Relaxed structures from a DFT study of these cases:
- an O vacancy near the interface of amorphous Al2O3 on bixbyite In2O3(001)
- an O vacancy with added 2 H near the interface of amorphous Al2O3 on bixbyite In2O3(001)

They can include metastable forms and reference structures, such as a clean host or a free molecule. Learned potentials proposed many of the starting structures, and made any amorphous part.

A periodic cell (Al44H2In48O137, charge +4), relaxed in r2SCAN:
231
Lattice="10.1571 0 0 0 10.1571 0 0 0 26.5713" pbc="T T T"
O 9.597 3.248 0.007
O 8.804 6.356 0.024
O 6.533 4.089 0.082
O 1.966 4.526 0.301
O 3.879 9.49 0.326
In 2.687 7.794 0.963
In 7.878 2.715 1.123
In 0.09 4.975 1.114
In 0.218 9.855 1.072
In 5.292 0.584 1.24
In 2.713 2.795 1.243
In 7.612 7.78 1.167
In 5.362 5.451 1.284
O 9.319 1.262 2.094
O 1.217 6.463 2.137
O 6.313 9.121 2.142
O 4.221 4.04 2.225
O 4.016 6.811 2.347
O 1.73 9.192 2.409
O 3.676 1.351 2.541
O 8.744 4.144 2.495
O 6.804 6.358 2.541
O 9.085 8.685 2.474
O 6.515 1.762 2.614
O 1.385 3.648 2.697
In 7.834 0.144 3.316
In 2.672 5.262 3.303
In 0.494 7.782 3.639
In 9.988 2.683 3.675
In 5.527 7.776 3.667
In 4.936 2.691 3.752
In 2.679 0.17 3.979
In 7.805 5.237 4.06
O 1.364 1.712 4.835
O 6.457 3.685 4.843
O 9.127 6.822 4.799
O 4.025 8.75 4.765
O 8.755 1.274 4.88
O 3.675 4.159 4.909
O 1.752 6.369 4.875
O 6.81 9.212 4.861
O 6.337 6.454 5.248
O 1.269 9.121 5.212
O 4.125 1.355 5.281
O 9.218 4.036 5.267
In 0.175 0.506 6.201
In 2.706 2.719 6.195
In 7.796 2.699 6.212
In 5.239 4.909 6.218
In 0.184 5.591 6.177
In 2.696 7.794 6.182
In 7.777 7.793 6.182
In 5.258 9.987 6.184
O 6.357 1.368 7.226
O 1.282 4.057 7.195
O 4.127 6.453 7.192
O 9.206 9.137 7.183
O 8.763 6.368 7.544
O 1.744 1.3 7.589
O 6.813 4.119 7.579
O 1.375 6.826 7.629
O 6.455 8.77 7.633
O 3.678 9.221 7.55
O 9.126 1.739 7.659
O 4.042 3.668 7.69
In 7.784 0.177 8.382
In 2.702 5.258 8.363
In 0.522 2.713 8.72
In 4.896 7.816 8.69
In 9.99 7.794 8.683
In 5.601 2.707 8.753
In 7.817 5.227 9.045
In 2.734 0.195 9.072
O 6.439 6.82 9.805
O 1.365 8.777 9.836
O 9.154 3.655 9.908
O 3.64 6.404 9.944
O 6.841 1.257 10.026
O 4.078 1.754 9.979
O 1.748 4.165 9.956
O 8.76 9.236 9.951
O 9.224 6.44 10.297
O 4.155 9.166 10.346
O 1.3 1.387 10.368
O 6.41 4.029 10.352
In 5.231 5.6 11.129
In 0.189 4.918 11.234
In 2.69 7.839 11.226
In 7.787 7.78 11.169
In 0.185 9.97 11.232
In 5.253 0.532 11.326
In 2.702 2.747 11.262
In 7.832 2.681 11.28
O 4.103 4.154 12.175
O 1.212 6.483 12.33
O 6.372 9.14 12.329
O 9.298 1.347 12.412
O 6.805 6.321 12.506
O 1.733 9.204 12.597
O 1.415 3.723 12.717
O 8.842 4.076 12.681
O 4.013 6.926 12.69
O 9.128 8.664 12.653
O 6.474 1.764 12.81
O 3.692 1.395 12.906
In 7.905 0.04 13.401
In 2.661 5.409 13.405
In 5.627 7.641 13.699
In 10.146 2.734 13.845
In 4.848 2.996 13.75
In 0.445 7.761 13.898
In 7.831 5.272 13.996
In 2.402 0.25 14.124
H 6.02 1.204 14.239
O 3.689 4.411 14.866
O 8.893 6.801 14.929
O 6.555 3.691 14.959
O 1.549 1.888 15.125
O 6.81 8.897 15.067
O 4.043 9.174 15.101
O 8.648 0.998 15.205
O 5.81 1.27 15.218
O 2.02 6.827 15.177
O 0.805 9.424 15.156
O 6.25 6.296 15.29
H 3.516 8.406 15.405
O 9.06 3.582 15.529
Al 7.602 2.38 15.715
Al 5.543 9.818 15.907
Al 7.781 7.704 16.054
Al 9.822 0.023 16.235
O 1.274 4.233 16.337
Al 6.092 4.841 16.285
Al 3.022 4.766 16.442
Al 1.318 2.481 16.763
Al 9.678 4.793 16.804
Al 1.574 7.04 16.874
O 8.94 8.838 16.962
O 4.676 4.087 17.102
O 7.676 4.931 17.249
O 10.12 6.447 17.309
O 7.202 2.195 17.415
O 0.403 1.113 17.493
O 6.876 7.416 17.55
O 5.629 9.899 17.599
O 2.836 6.041 17.653
O 1.371 8.46 17.939
O 2.357 2.923 18.225
O 9.709 3.821 18.357
Al 9.759 8.01 18.416
Al 4.125 3.238 18.561
Al 7.938 3.372 18.605
Al 6.473 0.967 18.663
Al 7.42 6.135 18.718
Al 5.866 8.357 18.775
O 4.097 8.014 18.93
Al 0.683 0.693 19.268
O 4.905 1.828 19.311
Al 2.534 8.716 19.298
Al 1.028 3.63 19.41
Al 3.321 6.235 19.454
O 2.401 0.286 19.649
O 7.016 4.529 19.568
O 4.228 4.605 19.617
O 8.851 6.904 19.562
O 9.707 9.496 19.592
O 6.87 9.647 19.658
O 7.574 1.986 19.777
O 6.224 6.905 19.794
O 0.3 2.177 20.173
O 1.854 4.902 20.24
O 2.031 7.333 20.255
Al 8.295 9.632 20.75
Al 3.902 1.007 20.768
Al 5.917 5.503 20.817
Al 6.426 2.615 21.038
O 4.201 6.28 21.243
O 3.067 2.485 21.441
Al 3.649 4.242 21.386
Al 8.576 6.718 21.377
Al 9.299 2.309 21.613
O 5.537 1.226 21.712
O 5.424 3.967 21.708
Al 1.652 6.184 21.684
O 3.688 9.527 21.735
O 7.302 5.679 21.931
O 7.912 8.312 21.872
O 9.096 0.562 21.953
O 7.775 3.01 22.075
O 10.065 6.083 22.064
Al 3.961 7.758 22.245
O 0.164 3.42 22.5
O 2.493 4.679 22.663
Al 1.835 2.88 22.839
O 1.437 0.995 22.891
O 2.362 7.398 22.858
Al 2.878 0.022 23.188
Al 7.015 4.237 23.203
Al 10.117 0.096 23.402
Al 6.937 8.261 23.427
Al 5.71 1.167 23.495
Al 9.992 4.946 23.496
O 5.215 7.729 23.489
O 0.073 8.598 23.947
O 6.891 10.016 23.985
O 4.063 0.969 24.07
O 6.165 2.735 24.125
O 6.133 5.372 24.227
O 8.469 4.637 24.259
O 7.95 7.335 24.487
O 1.629 3.196 24.599
O 0.879 5.905 24.594
Al 1.743 7.731 24.573
O 2.483 9.379 24.644
O 9.463 1.105 24.745
Al 4.834 6.347 24.935
Al 2.339 4.911 25.213
O 4.107 4.59 25.307
Al 7.92 0.378 25.389
Al 7.483 5.753 25.376
O 3.139 6.824 25.449
Al 9.44 7.786 25.424
Al 0.46 2.276 25.588
Al 5.291 3.292 25.574
Al 3.222 0.499 25.75
O 6.015 6.755 26.318
O 0.884 8.099 26.315
O 8.611 9.18 26.314
O 4.232 2.025 26.412
O 1.593 1.189 26.512
O 6.925 1.227 26.494

A periodic cell (Al44H2In48O137, charge +4), relaxed in r2SCAN:
231
Lattice="10.1571 0 0 0 10.1571 0 0 0 26.5713" pbc="T T T"
O 9.63 3.268 -0.002
O 8.829 6.366 0.031
O 6.544 4.102 0.07
O 1.998 4.518 0.332
O 3.901 9.502 0.324
In 2.713 7.809 0.981
In 7.901 2.729 1.119
In 0.111 4.977 1.135
In 0.24 9.87 1.084
In 5.317 0.592 1.234
In 7.633 7.783 1.179
In 2.732 2.779 1.268
In 5.387 5.452 1.3
O 9.332 1.271 2.091
O 1.239 6.465 2.142
O 6.327 9.122 2.14
O 4.241 4.036 2.229
O 4.035 6.808 2.355
O 1.747 9.194 2.413
O 3.697 1.339 2.546
O 8.757 4.146 2.496
O 6.826 6.359 2.549
O 9.104 8.69 2.481
O 6.532 1.765 2.608
O 1.395 3.645 2.708
In 7.843 0.143 3.318
In 2.689 5.256 3.312
In 0.502 7.773 3.647
In 9.998 2.676 3.687
In 5.543 7.773 3.676
In 4.949 2.678 3.76
In 2.693 0.158 3.991
In 7.811 5.226 4.071
O 1.369 1.693 4.835
O 6.465 3.673 4.842
O 9.133 6.81 4.801
O 4.029 8.732 4.771
O 8.764 1.262 4.878
O 3.68 4.138 4.909
O 1.753 6.351 4.88
O 6.819 9.2 4.86
O 1.275 9.103 5.213
O 4.132 1.338 5.283
O 9.221 4.02 5.271
O 6.34 6.44 5.252
In 0.174 0.48 6.204
In 2.708 2.699 6.199
In 7.796 2.678 6.217
In 5.239 4.891 6.222
In 0.185 5.575 6.187
In 2.693 7.769 6.19
In 7.781 7.776 6.188
In 5.26 9.966 6.191
O 6.359 1.345 7.218
O 1.279 4.032 7.196
O 4.116 6.425 7.186
O 9.21 9.109 7.194
O 8.755 6.342 7.542
O 1.744 1.27 7.585
O 6.803 4.093 7.57
O 1.367 6.804 7.643
O 6.448 8.746 7.63
O 3.674 9.193 7.551
O 9.125 1.706 7.651
O 4.036 3.642 7.689
In 7.782 0.148 8.389
In 2.692 5.223 8.378
In 0.517 2.678 8.714
In 4.888 7.783 8.688
In 9.971 7.755 8.707
In 5.588 2.677 8.753
In 7.796 5.206 9.041
In 2.722 0.154 9.071
O 6.427 6.799 9.797
O 9.131 3.613 9.875
O 3.634 6.368 9.928
O 1.352 8.736 9.868
O 6.823 1.229 10.002
O 4.062 1.702 9.968
O 1.731 4.108 9.969
O 8.744 9.194 9.965
O 6.396 4.014 10.335
O 9.191 6.4 10.307
O 1.276 1.324 10.357
O 4.135 9.125 10.351
In 5.229 5.587 11.137
In 0.138 4.844 11.227
In 7.752 7.746 11.195
In 2.683 7.794 11.224
In 5.248 0.489 11.32
In 2.673 2.655 11.267
In 7.812 2.656 11.259
In 0.176 9.923 11.253
O 4.093 4.081 12.11
O 1.209 6.399 12.262
O 6.37 9.122 12.335
O 9.247 1.291 12.373
O 6.749 6.342 12.532
O 3.986 6.857 12.648
O 6.433 1.777 12.735
O 1.371 3.604 12.725
O 8.798 4.045 12.668
O 9.163 8.605 12.661
O 1.701 9.126 12.703
O 3.66 1.343 12.917
In 2.673 5.284 13.277
In 7.924 10.122 13.412
In 4.827 2.951 13.723
In 0.46 7.618 13.832
In 5.502 7.667 13.784
In 10.095 2.64 13.855
In 7.747 5.246 13.998
H 6.224 1.332 14.051
In 2.629 0.006 14.227
O 3.591 4.25 14.818
O 6.493 3.69 14.937
O 8.928 6.724 14.915
O 7.019 8.865 15.013
O 4.316 9.173 14.965
O 6.12 1.262 15.091
O 1.982 6.433 15.148
O 8.829 1 15.159
O 1.37 1.484 15.234
O 6.112 6.267 15.267
O 8.993 3.623 15.452
O 1.095 8.927 15.503
Al 7.61 2.358 15.661
Al 5.723 9.835 15.752
Al 7.982 7.774 16.054
Al 10.08 0.042 16.176
Al 2.777 5.025 16.168
O 1.207 4.116 16.306
Al 5.982 4.828 16.263
Al 9.652 4.831 16.727
Al 1.496 7.36 16.666
Al 1.348 2.41 16.78
O 9.074 8.931 16.948
O 4.575 4.18 17.142
O 7.597 4.988 17.207
O 10.113 6.52 17.236
O 7.162 2.276 17.355
O 2.725 6.202 17.525
O 7.009 7.531 17.513
O 5.82 9.998 17.455
O 0.445 1.071 17.573
H 4.192 9.444 18.071
O 1.376 8.426 18.163
O 2.251 2.886 18.292
O 9.586 3.811 18.256
Al 9.743 8.035 18.435
Al 4.013 3.275 18.55
Al 7.827 3.487 18.525
Al 6.48 1.078 18.601
Al 7.36 6.195 18.663
Al 6.036 8.49 18.707
O 4.187 8.722 18.724
Al 2.705 5.841 19.235
Al 0.659 0.672 19.326
O 4.833 1.831 19.259
Al 0.828 3.582 19.326
O 6.928 4.65 19.517
Al 2.562 8.742 19.459
O 8.799 6.935 19.56
O 6.918 9.761 19.634
O 7.521 2.104 19.714
O 3.879 4.588 19.713
O 6.077 6.996 19.692
O 9.696 9.475 19.671
O 2.347 0.303 19.795
O 1.325 5.069 20.007
O 0.226 2.169 20.197
O 2.459 7.232 20.328
Al 3.931 1.036 20.785
Al 5.986 5.604 20.842
Al 8.287 9.66 20.788
Al 6.492 2.577 21.068
Al 8.619 6.764 21.378
Al 3.839 4.3 21.543
O 3.177 2.508 21.561
O 5.557 3.946 21.649
O 4.466 6.138 21.633
O 5.587 1.198 21.709
Al 9.339 2.308 21.68
Al 1.664 6.212 21.737
O 3.729 9.491 21.725
O 7.391 5.688 21.908
O 7.873 8.329 21.876
O 9.105 0.564 21.996
O 7.819 2.989 22.11
O 10.092 6.175 22.115
Al 4.031 7.708 22.296
O 0.18 3.437 22.543
O 2.408 4.709 22.471
Al 1.859 2.886 22.816
O 1.465 0.992 22.875
O 2.388 7.428 22.879
Al 2.912 0.006 23.179
Al 7.046 4.257 23.193
Al 0 0.098 23.426
Al 5.742 1.172 23.503
Al 10.012 4.973 23.509
Al 6.953 8.3 23.471
O 5.227 7.826 23.607
O 0.089 8.598 23.96
O 6.946 10.053 23.998
O 4.104 0.938 24.073
O 6.163 2.762 24.107
O 6.167 5.412 24.204
O 8.491 4.656 24.264
O 7.973 7.358 24.506
O 1.701 3.22 24.582
O 0.934 5.899 24.597
Al 1.766 7.748 24.601
O 2.475 9.406 24.651
O 9.514 1.126 24.758
Al 4.869 6.386 24.934
O 4.125 4.608 25.238
Al 2.368 4.935 25.267
Al 7.966 0.408 25.402
Al 7.501 5.767 25.381
Al 9.455 7.808 25.446
O 3.163 6.838 25.482
Al 0.514 2.308 25.584
Al 5.299 3.307 25.565
Al 3.248 0.511 25.745
O 6.041 6.755 26.331
O 0.904 8.104 26.326
O 8.637 9.204 26.33
O 4.251 2.042 26.406
O 1.624 1.211 26.518
O 6.948 1.254 26.487

A periodic cell (Al44H2In48O137, charge +4), relaxed in r2SCAN:
231
Lattice="10.1571 0 0 0 10.1571 0 0 0 26.5713" pbc="T T T"
O 6.527 4.046 0.1
O 2.003 4.515 0.311
O 3.908 9.456 0.347
In 2.704 7.772 0.96
In 7.9 2.7 1.111
In 0.111 4.96 1.1
In 7.634 7.759 1.149
In 0.237 9.834 1.065
In 5.312 0.569 1.248
In 2.728 2.773 1.25
In 5.384 5.436 1.275
O 9.34 1.251 2.083
O 1.222 6.451 2.137
O 6.339 9.104 2.127
O 4.228 4.034 2.217
O 4.033 6.798 2.34
O 1.745 9.179 2.405
O 3.691 1.341 2.542
O 8.755 4.145 2.476
O 6.817 6.357 2.524
O 9.099 8.675 2.462
O 6.528 1.755 2.614
O 1.395 3.643 2.688
In 7.851 0.142 3.302
In 2.676 5.263 3.294
In 0.504 7.784 3.632
In 5.529 7.787 3.649
In 4.947 2.695 3.744
In 9.989 2.693 3.66
In 2.672 0.182 3.973
In 7.816 5.253 4.042
O 1.363 1.733 4.823
O 6.456 3.721 4.808
O 9.124 6.846 4.793
O 4.023 8.764 4.753
O 6.806 9.235 4.843
O 8.754 1.297 4.86
O 3.677 4.179 4.892
O 1.756 6.386 4.875
O 6.335 6.484 5.228
O 1.26 9.143 5.202
O 4.107 1.379 5.272
O 9.229 4.065 5.251
In 0.166 0.537 6.185
In 7.793 2.738 6.178
In 2.695 2.756 6.178
In 5.227 4.951 6.191
In 0.176 5.631 6.176
In 2.685 7.825 6.176
In 7.767 7.827 6.164
In 5.243 10.009 6.159
O 6.344 1.41 7.153
O 1.282 4.109 7.185
O 4.119 6.495 7.197
O 9.195 9.174 7.164
O 6.808 4.173 7.525
O 8.755 6.427 7.538
O 3.647 9.264 7.543
O 1.716 1.345 7.571
O 9.113 1.782 7.633
O 1.359 6.883 7.64
O 6.425 8.801 7.61
O 4.019 3.727 7.66
In 7.757 0.221 8.328
In 2.693 5.316 8.367
In 0.498 2.778 8.687
In 5.581 2.752 8.68
In 4.859 7.869 8.693
In 9.967 7.852 8.694
In 7.773 5.317 9.01
In 2.687 0.238 9.057
O 9.142 3.773 9.825
O 6.404 6.901 9.816
O 6.811 1.321 9.921
O 4.035 1.808 9.894
O 1.319 8.837 9.898
O 8.706 9.294 9.917
O 1.717 4.248 9.957
O 3.604 6.468 9.98
O 6.363 4.123 10.245
O 1.266 1.465 10.343
O 9.2 6.545 10.325
O 4.09 9.212 10.342
In 5.22 5.649 11.141
In 5.217 0.595 11.227
In 2.704 2.825 11.22
In 7.801 2.815 11.157
In 0.16 5.001 11.227
In 7.723 7.867 11.189
In 0.09 10.104 11.191
In 2.652 7.901 11.277
O 4.124 4.179 12.159
O 9.205 1.497 12.338
O 6.265 9.192 12.35
O 6.437 1.92 12.543
O 6.788 6.37 12.536
O 1.176 6.518 12.465
O 8.759 4.246 12.576
O 9.011 8.924 12.614
O 1.419 3.748 12.723
O 1.6 9.27 12.681
O 3.647 1.423 12.77
O 3.932 6.998 12.763
In 7.665 0.307 13.286
In 2.709 5.358 13.455
In 4.966 2.901 13.7
In 9.993 2.906 13.77
In 5.601 7.601 13.76
In 0.229 7.858 13.759
In 2.319 0.468 14.034
In 7.879 5.374 14.122
O 3.842 4.252 14.821
O 8.614 7.28 14.791
O 6.731 3.665 15.035
O 5.743 1.406 15.074
O 0.897 1.606 15.105
O 8.489 1.042 15.156
O 9.326 4.22 15.263
O 6.15 6.201 15.313
O 6.141 8.991 15.256
O 0.91 9.222 15.317
O 2.313 6.324 15.462
Al 7.193 2.102 15.739
Al 4.973 0.134 15.887
O 3.258 0.715 15.944
Al 7.63 8.15 16.004
Al 9.875 0.313 16.106
H 1.354 8.942 16.144
Al 3.144 4.804 16.347
Al 6.062 4.751 16.291
O 1.615 3.827 16.426
Al 1.886 2.001 16.696
Al 10.147 4.609 16.732
O 8.965 9.077 16.882
Al 1.716 6.839 17.035
O 4.689 3.992 17.162
O 0.045 6.329 17.19
O 7.497 4.794 17.415
O 0.61 0.993 17.52
O 7.273 2.026 17.498
O 7.005 7.554 17.502
O 5.428 0.031 17.55
O 2.961 5.888 17.85
O 1.436 8.36 17.915
H 4.716 9.63 18.057
O 9.738 3.746 18.278
Al 9.753 8.151 18.323
O 2.483 2.635 18.387
Al 7.975 3.346 18.494
Al 7.626 6.201 18.452
Al 4.197 3.091 18.618
Al 6.531 0.849 18.753
O 4.242 8.439 18.759
Al 5.933 8.072 18.861
Al 0.753 0.649 19.306
Al 1.08 3.476 19.318
Al 2.61 8.643 19.316
O 5.011 1.719 19.429
O 6.203 6.443 19.444
O 8.903 6.929 19.452
Al 3.172 5.832 19.623
O 6.821 9.414 19.56
O 9.717 9.494 19.564
O 2.417 0.176 19.746
O 6.872 3.858 19.741
O 4.19 4.332 19.83
O 7.759 1.465 19.964
O 0.337 2.126 20.194
O 1.699 4.858 20.154
O 2.193 7.245 20.263
Al 5.97 5.262 20.73
Al 8.249 9.806 20.688
Al 4.007 0.886 20.831
Al 6.566 2.517 20.985
O 4.351 6.267 21.15
Al 8.61 6.754 21.311
Al 9.361 2.233 21.645
O 3.162 2.309 21.605
Al 3.828 3.969 21.599
Al 1.662 6.102 21.717
O 5.639 1.145 21.752
O 7.371 5.629 21.755
O 7.883 8.341 21.773
O 3.761 9.445 21.773
O 5.545 3.875 21.889
O 9.2 0.49 22.003
O 10.074 6.08 22.044
O 7.845 2.91 22.12
Al 4.021 7.669 22.223
O 0.207 3.373 22.535
O 2.535 4.603 22.58
Al 1.846 2.782 22.88
O 2.427 7.3 22.856
O 1.487 0.929 22.956
Al 7.019 4.146 23.193
Al 2.947 10.125 23.212
Al 0.014 0.028 23.433
Al 6.974 8.249 23.381
Al 5.774 1.123 23.524
Al 9.984 4.915 23.468
O 5.256 7.692 23.486
O 0.136 8.524 23.944
O 6.947 9.973 24
O 4.13 0.901 24.108
O 6.221 2.677 24.183
O 8.477 4.605 24.234
O 6.175 5.357 24.173
O 7.999 7.315 24.43
O 0.93 5.827 24.548
O 1.703 3.141 24.625
Al 1.788 7.672 24.569
O 2.534 9.314 24.656
O 9.514 1.049 24.775
Al 4.873 6.313 24.905
O 4.142 4.541 25.248
Al 2.376 4.869 25.225
Al 7.512 5.751 25.322
Al 7.957 0.344 25.4
Al 9.474 7.751 25.412
O 3.175 6.769 25.451
Al 0.499 2.237 25.595
Al 5.306 3.242 25.593
Al 3.255 0.453 25.762
O 6.053 6.717 26.288
O 0.916 8.041 26.309
O 8.647 9.135 26.306
O 4.246 1.992 26.428
O 1.621 1.146 26.524
O 6.963 1.179 26.515
O 9.632 3.227 26.566
O 8.826 6.329 26.56

A periodic cell (Al44H2In48O137, charge +3, net moment 1 μB), relaxed in r2SCAN:
231
Lattice="10.1571 0 0 0 10.1571 0 0 0 26.5713" pbc="T T T"
O 6.518 4.042 0.104
O 1.998 4.516 0.306
O 3.901 9.46 0.344
In 2.696 7.774 0.963
In 7.895 2.7 1.114
In 0.106 4.957 1.103
In 7.629 7.761 1.15
In 0.231 9.838 1.07
In 5.305 0.571 1.25
In 2.723 2.775 1.252
In 5.377 5.436 1.273
O 9.33 1.253 2.085
O 1.214 6.452 2.137
O 6.331 9.104 2.127
O 4.221 4.035 2.219
O 4.027 6.798 2.337
O 1.737 9.179 2.407
O 3.681 1.339 2.543
O 8.747 4.147 2.477
O 6.811 6.356 2.523
O 9.092 8.675 2.462
O 6.518 1.754 2.615
O 1.383 3.644 2.684
In 7.84 0.14 3.312
In 2.668 5.262 3.304
In 0.493 7.781 3.642
In 9.98 2.695 3.673
In 5.522 7.786 3.658
In 4.935 2.693 3.754
In 2.663 0.18 3.984
In 7.804 5.251 4.051
O 1.352 1.73 4.826
O 6.446 3.716 4.814
O 9.11 6.844 4.8
O 4.01 8.757 4.754
O 6.794 9.227 4.847
O 8.744 1.297 4.862
O 3.665 4.172 4.894
O 1.741 6.382 4.878
O 6.323 6.476 5.23
O 1.247 9.14 5.204
O 4.095 1.372 5.273
O 9.215 4.063 5.255
In 0.152 0.531 6.2
In 2.683 2.748 6.196
In 7.778 2.734 6.198
In 5.215 4.945 6.208
In 0.16 5.628 6.198
In 2.67 7.819 6.192
In 7.752 7.819 6.185
In 5.228 10.003 6.178
O 6.331 1.405 7.157
O 1.268 4.1 7.191
O 4.102 6.489 7.198
O 9.18 9.165 7.175
O 6.794 4.17 7.538
O 3.63 9.257 7.544
O 1.702 1.336 7.574
O 9.102 1.773 7.635
O 8.735 6.415 7.552
O 1.338 6.876 7.647
O 6.407 8.793 7.618
O 4.01 3.72 7.661
In 7.744 0.213 8.354
In 2.678 5.305 8.39
In 5.565 2.749 8.708
In 0.483 2.767 8.711
In 9.946 7.842 8.726
In 4.842 7.859 8.716
In 7.755 5.307 9.045
In 2.659 0.224 9.075
O 9.118 3.751 9.838
O 6.391 6.891 9.832
O 6.786 1.322 9.915
O 4.007 1.798 9.89
O 1.295 8.828 9.911
O 8.695 9.281 9.937
O 1.698 4.224 9.963
O 3.595 6.458 9.975
O 1.233 1.446 10.348
O 6.349 4.119 10.273
O 9.179 6.526 10.343
O 4.062 9.206 10.333
In 5.191 0.591 11.241
In 7.785 2.785 11.192
In 5.211 5.657 11.188
In 7.703 7.862 11.226
In 2.674 2.792 11.251
In 0.139 4.974 11.253
In 2.638 7.891 11.289
In 0.069 10.088 11.251
O 4.104 4.156 12.153
O 6.237 9.181 12.289
O 9.149 1.451 12.358
O 1.184 6.501 12.44
O 6.416 1.893 12.555
O 8.749 4.211 12.594
O 6.766 6.401 12.589
O 1.386 3.739 12.729
O 3.946 6.953 12.727
O 8.988 8.894 12.67
O 1.598 9.261 12.692
O 3.626 1.425 12.763
In 7.59 0.244 13.389
In 2.701 5.338 13.441
In 4.948 2.885 13.707
In 9.995 2.822 13.791
In 5.537 7.677 13.809
In 0.273 7.844 13.763
In 2.519 0.293 14.143
In 7.875 5.363 14.121
O 3.86 4.28 14.817
O 8.751 7.165 14.841
O 6.702 3.692 15.032
O 5.787 1.406 15.066
O 0.983 1.548 15.073
O 6.507 9.093 15.104
O 8.561 1.129 15.164
O 9.296 4.138 15.285
O 6.131 6.25 15.33
O 0.983 9.194 15.346
O 2.281 6.309 15.452
Al 7.222 2.139 15.731
Al 4.958 0.106 15.794
Al 7.779 8.145 15.968
Al 9.952 0.353 16.069
O 3.328 0.938 16.102
H 1.352 8.913 16.209
Al 3.136 4.811 16.334
Al 6.036 4.784 16.278
O 1.615 3.829 16.419
Al 1.931 2.017 16.686
Al 10.144 4.591 16.716
O 9.055 9.1 16.863
Al 1.696 6.83 17.026
O 4.678 4.015 17.162
O 0.037 6.304 17.206
O 7.485 4.808 17.404
O 0.632 1.026 17.518
O 7.264 2.038 17.496
O 7.084 7.587 17.463
O 5.502 10.073 17.461
O 2.949 5.894 17.844
O 1.441 8.35 17.923
H 4.734 9.644 17.973
O 9.727 3.763 18.288
Al 9.767 8.19 18.329
O 2.462 2.677 18.421
Al 7.67 6.228 18.414
Al 7.963 3.37 18.465
Al 4.186 3.088 18.595
Al 6.531 0.835 18.71
Al 5.951 8.088 18.785
O 4.247 8.414 18.765
Al 0.768 0.681 19.289
Al 1.073 3.502 19.318
Al 2.622 8.645 19.305
O 4.986 1.676 19.361
O 6.229 6.454 19.393
O 8.922 6.957 19.454
O 6.831 9.41 19.537
Al 3.186 5.846 19.61
O 9.73 9.527 19.566
O 2.424 0.179 19.743
O 6.868 3.849 19.731
O 4.204 4.334 19.817
O 7.743 1.449 19.964
O 0.34 2.144 20.201
O 1.709 4.876 20.168
O 2.206 7.257 20.272
Al 5.976 5.269 20.684
Al 8.246 9.826 20.671
Al 3.996 0.885 20.793
Al 6.581 2.519 20.973
O 4.37 6.274 21.13
Al 8.61 6.771 21.294
Al 9.37 2.243 21.642
O 3.166 2.313 21.594
Al 3.837 3.974 21.581
O 5.628 1.163 21.73
O 7.371 5.641 21.731
Al 1.666 6.106 21.702
O 7.885 8.357 21.768
O 3.765 9.453 21.767
O 5.554 3.887 21.876
O 9.197 0.502 22.003
O 10.074 6.094 22.039
O 7.852 2.92 22.116
Al 4.024 7.675 22.2
O 0.211 3.384 22.54
O 2.551 4.604 22.582
Al 1.856 2.793 22.873
O 2.436 7.297 22.853
O 1.489 0.938 22.954
Al 7.012 4.167 23.169
Al 2.952 10.136 23.201
Al 0.015 0.036 23.425
Al 6.971 8.263 23.366
Al 5.769 1.138 23.503
Al 9.982 4.929 23.457
O 5.253 7.701 23.475
O 0.139 8.531 23.94
O 6.941 9.988 23.989
O 4.131 0.91 24.104
O 6.217 2.688 24.174
O 8.472 4.624 24.22
O 6.172 5.371 24.163
O 7.994 7.335 24.425
O 0.931 5.83 24.544
O 1.71 3.14 24.623
Al 1.792 7.677 24.559
O 2.538 9.32 24.645
O 9.512 1.053 24.771
Al 4.869 6.323 24.897
Al 2.376 4.869 25.219
O 4.144 4.548 25.252
Al 7.51 5.769 25.307
Al 7.952 0.351 25.392
Al 9.472 7.764 25.408
O 3.173 6.775 25.45
Al 0.498 2.242 25.59
Al 5.305 3.243 25.589
Al 3.253 0.457 25.755
O 6.051 6.72 26.284
O 0.915 8.05 26.305
O 8.643 9.144 26.304
O 4.241 1.995 26.426
O 1.617 1.148 26.522
O 6.957 1.183 26.511
O 9.626 3.228 26.561
O 8.823 6.338 26.552
